Relaxed structures: F-43m InSb(110) on Fd-3m Si(100)

3 cells of InSb(110) on 6 of Si(100), with [1-1-2] along [011]; the film is strained by +1.9% and −3.9% in the plane and +1.0% along its normal. The learned potential PET-MAD placed the film on the substrate, for up to three pairs of terminations. DFT then relaxed up to 6 Å on each side of the interface, with the rest of the substrate held and the rest of the film rigid, and the same atoms of each slab alone.

The interface (12 H, 30 In, 30 Sb and 102 Si atoms), relaxed in r2SCAN+rVV10:
174
Lattice="7.6806 0 0 0 11.5209 0 0 0 60.48" pbc="T T F"
H 1.923 1.66 7.108
H 5.763 1.66 7.108
H 1.923 5.5 7.108
H 5.763 5.5 7.108
H 1.923 9.34 7.108
H 5.763 9.34 7.108
H 1.915 3.691 8.258
H 5.755 3.691 8.258
H 1.915 7.531 8.258
H 5.755 7.531 8.258
H 1.915 11.371 8.258
H 5.755 11.371 8.258
Si 1.92 2.223 8.482
Si 5.76 2.223 8.482
Si 1.92 6.063 8.482
Si 5.76 6.063 8.482
Si 1.92 9.904 8.482
Si 5.76 9.904 8.482
Si 3.839 1.896 9.773
Si 7.679 1.896 9.773
Si 3.839 5.736 9.773
Si 7.679 5.736 9.773
Si 3.839 9.576 9.773
Si 7.679 9.576 9.773
Si 0 3.818 11.129
Si 3.841 3.818 11.129
Si 0 7.658 11.129
Si 3.841 7.658 11.129
Si 0 11.498 11.129
Si 3.841 11.498 11.129
Si 1.92 0.002 12.485
Si 5.76 0.002 12.485
Si 1.92 3.842 12.485
Si 5.76 3.842 12.485
Si 1.92 7.683 12.485
Si 5.76 7.683 12.485
Si 1.92 1.92 13.84
Si 5.76 1.92 13.84
Si 1.92 5.76 13.84
Si 5.76 5.76 13.84
Si 1.92 9.601 13.84
Si 5.76 9.601 13.84
Si 0 1.92 15.198
Si 3.84 1.92 15.198
Si 0 5.76 15.198
Si 3.84 5.76 15.198
Si 0 9.601 15.198
Si 3.84 9.601 15.198
Si 0 0 16.555
Si 3.84 0 16.555
Si 0 3.84 16.555
Si 3.84 3.84 16.555
Si 0 7.681 16.555
Si 3.84 7.681 16.555
Si 1.92 0 17.913
Si 5.76 0 17.913
Si 1.92 3.84 17.913
Si 5.76 3.84 17.913
Si 1.92 7.681 17.913
Si 5.76 7.681 17.913
Si 1.92 1.92 19.271
Si 5.76 1.92 19.271
Si 1.92 5.76 19.271
Si 5.76 5.76 19.271
Si 1.92 9.601 19.271
Si 5.76 9.601 19.271
Si 0 1.92 20.629
Si 3.84 1.92 20.629
Si 0 5.76 20.629
Si 3.84 5.76 20.629
Si 0 9.601 20.629
Si 3.84 9.601 20.629
Si 0 0 21.986
Si 3.84 0 21.986
Si 0 3.84 21.986
Si 3.84 3.84 21.986
Si 0 7.681 21.986
Si 3.84 7.681 21.986
Si 1.92 0 23.344
Si 5.76 0 23.344
Si 1.92 3.84 23.344
Si 5.76 3.84 23.344
Si 1.92 7.681 23.344
Si 5.76 7.681 23.344
Si 1.92 1.92 24.702
Si 5.76 1.92 24.702
Si 1.92 5.76 24.702
Si 5.76 5.76 24.702
Si 1.92 9.601 24.702
Si 5.76 9.601 24.702
Si 3.844 9.543 26.046
Si 3.845 1.879 26.075
Si 7.678 1.976 26.054
Si 7.67 5.698 26.068
Si 3.85 5.819 26.063
Si 7.676 9.625 26.085
Si 3.835 3.87 27.328
Si 7.672 0.093 27.406
Si 0.007 7.63 27.357
Si 3.844 11.418 27.406
Si 7.632 3.822 27.537
Si 3.901 7.703 27.522
Si 5.755 0.004 28.78
Si 1.992 3.845 28.755
Si 5.609 3.84 28.85
Si 1.884 7.676 28.75
Si 1.915 11.504 28.761
Si 5.896 7.657 28.877
Si 2.492 1.909 30
Si 4.948 1.889 30.027
Si 1.37 9.588 30.021
Si 6.599 9.628 30.017
Si 1.927 5.761 30.126
Si 5.783 5.737 30.266
In 0.111 5.152 31.792
Sb 3.785 6.264 31.805
In 3.001 9.091 32.031
Sb 1.018 2.385 32.138
In 6.062 1.353 32.249
Sb 5.655 10.068 32.346
In 4.57 5.183 34.405
Sb 7.244 6.108 34.393
In 2.12 1.304 34.494
Sb 4.717 2.357 34.493
In 7.103 8.92 34.472
Sb 2.011 9.978 34.509
In 5.876 1.298 36.786
Sb 0.801 2.299 36.786
In 0.756 5.138 36.786
Sb 3.361 6.139 36.786
In 3.316 8.979 36.786
Sb 5.921 9.979 36.786
In 2.036 1.298 39.118
Sb 4.641 2.299 39.117
In 4.596 5.138 39.118
Sb 7.202 6.139 39.117
In 7.156 8.979 39.118
Sb 2.081 9.979 39.117
In 5.876 1.298 41.45
Sb 0.801 2.299 41.449
In 0.756 5.138 41.45
Sb 3.361 6.139 41.449
In 3.316 8.979 41.45
Sb 5.921 9.979 41.449
In 2.036 1.298 43.782
Sb 4.641 2.299 43.781
In 4.596 5.138 43.782
Sb 7.202 6.139 43.781
In 7.156 8.979 43.782
Sb 2.081 9.979 43.781
In 5.876 1.298 46.113
Sb 0.801 2.299 46.113
In 0.756 5.138 46.113
Sb 3.361 6.139 46.113
In 3.316 8.979 46.113
Sb 5.921 9.979 46.113
In 2.036 1.298 48.445
Sb 4.641 2.299 48.445
In 4.596 5.138 48.445
Sb 7.202 6.139 48.445
In 7.156 8.979 48.445
Sb 2.081 9.979 48.445
Sb 0.768 2.326 50.741
Sb 3.328 6.166 50.741
Sb 5.888 10.006 50.741
In 5.831 1.334 50.838
In 0.711 5.174 50.838
In 3.271 9.015 50.838
In 2.421 1.006 52.557
In 4.981 4.846 52.557
In 7.541 8.687 52.557
Sb 4.827 2.167 53.378
Sb 7.388 6.008 53.378
Sb 2.267 9.848 53.378

The strained slab of F-43m InSb(110) alone (30 In and 30 Sb atoms), relaxed in r2SCAN+rVV10:
60
Lattice="7.6806 0 0 0 11.5209 0 0 0 34.56" pbc="T T F"
Sb 1.002 2.168 6.503
Sb 3.563 6.009 6.503
Sb 6.122 9.849 6.503
In 6.266 1.02 7.324
In 1.146 4.86 7.324
In 3.705 8.7 7.324
In 1.982 1.336 9.042
In 4.543 5.177 9.042
In 7.103 9.017 9.042
Sb 4.608 2.326 9.158
Sb 7.168 6.166 9.158
Sb 2.048 10.007 9.158
In 5.882 1.294 11.451
Sb 0.807 2.294 11.45
In 0.762 5.134 11.451
Sb 3.367 6.135 11.45
In 3.322 8.975 11.451
Sb 5.928 9.975 11.45
In 2.042 1.294 13.783
Sb 4.648 2.294 13.782
In 4.602 5.134 13.783
Sb 7.208 6.135 13.782
In 7.162 8.975 13.783
Sb 2.087 9.975 13.782
In 5.882 1.294 16.115
Sb 0.807 2.294 16.114
In 0.762 5.134 16.115
Sb 3.367 6.135 16.114
In 3.322 8.975 16.115
Sb 5.928 9.975 16.114
In 2.042 1.294 18.446
Sb 4.648 2.294 18.446
In 4.602 5.134 18.446
Sb 7.208 6.135 18.446
In 7.162 8.975 18.446
Sb 2.087 9.975 18.446
In 5.882 1.294 20.778
Sb 0.807 2.294 20.778
In 0.762 5.134 20.778
Sb 3.367 6.135 20.778
In 3.322 8.975 20.778
Sb 5.928 9.975 20.778
In 2.042 1.294 23.11
Sb 4.648 2.294 23.11
In 4.602 5.134 23.11
Sb 7.208 6.135 23.11
In 7.162 8.975 23.11
Sb 2.087 9.975 23.11
Sb 0.774 2.322 25.405
Sb 3.334 6.162 25.405
Sb 5.894 10.002 25.405
In 5.837 1.33 25.503
In 0.717 5.17 25.503
In 3.277 9.011 25.503
In 2.427 1.002 27.222
In 4.987 4.842 27.222
In 7.548 8.683 27.222
Sb 4.833 2.163 28.043
Sb 7.394 6.004 28.043
Sb 2.273 9.844 28.043
